Trigonal SnP4S7 from first principles

SnP4S7 was modelled from SnBi4S7 (P-3m1; itself a constructed crystal) by replacing Bi by P.

Method
Structure relaxed by r2SCAN+rVV10 in the program VASP. Relaxed separately: rev-vdW-DF2 (VASP).

Computing times, on virtual CPUs of a shared Intel Xeon server
Method | k-points | One run
r2SCAN+rVV10 (VASP) | 11×11×2 | 5.8 min on 2 CPUs
rev-vdW-DF2 (VASP) | 11×11×2 | 2.2 min on 4 CPUs
SCAN+rVV10 (VASP) | 11×11×2 | 3.4 min on 4 CPUs
HSE06 (VASP) | 6×6×1 | 8.5 min on 8 CPUs
One run is the wall time to compute the 12-atom cell from scratch, at fixed geometry with those k-points, plus any analysis of its bands, orbitals and charges, which differs between methods.

A machine-learned potential finds that this structure, once disturbed, distorts and gains at least 38 meV per atom. The formation energy's elemental references include orthorhombic P and the S8 molecule. The density of states is a broadened average over interpolated bands, and can be 20% or more from the value at the Fermi level itself.

Structure
{"space_group": "P-3m1 (No. 164)", "abc_angstrom": [3.364, 3.364, 22.514], "angles": [90, 90, 120], "sites": [["S", "1b", 0, 0, 0.5], ["S", "2c", 0, 0, 0.2352], ["S", "2d", 0.6667, 0.3333, 0.3705], ["S", "2d", 0.6667, 0.3333, 0.1123], ["Sn", "1a", 0, 0, 0], ["P", "2d", 0.3333, 0.6667, 0.1756], ["P", "2d", 0.3333, 0.6667, 0.4292]]}

Properties
Method | Formation energy (eV/atom) | Volume per atom (Å³) | Density of states within 0.4 eV of E_F (states/eV per atom)
r2SCAN+rVV10 | −0.013 | 18.39 | 0.24
rev-vdW-DF2 | −0.105 | 18.51 | 0.27

It has no band gap in r2SCAN+rVV10.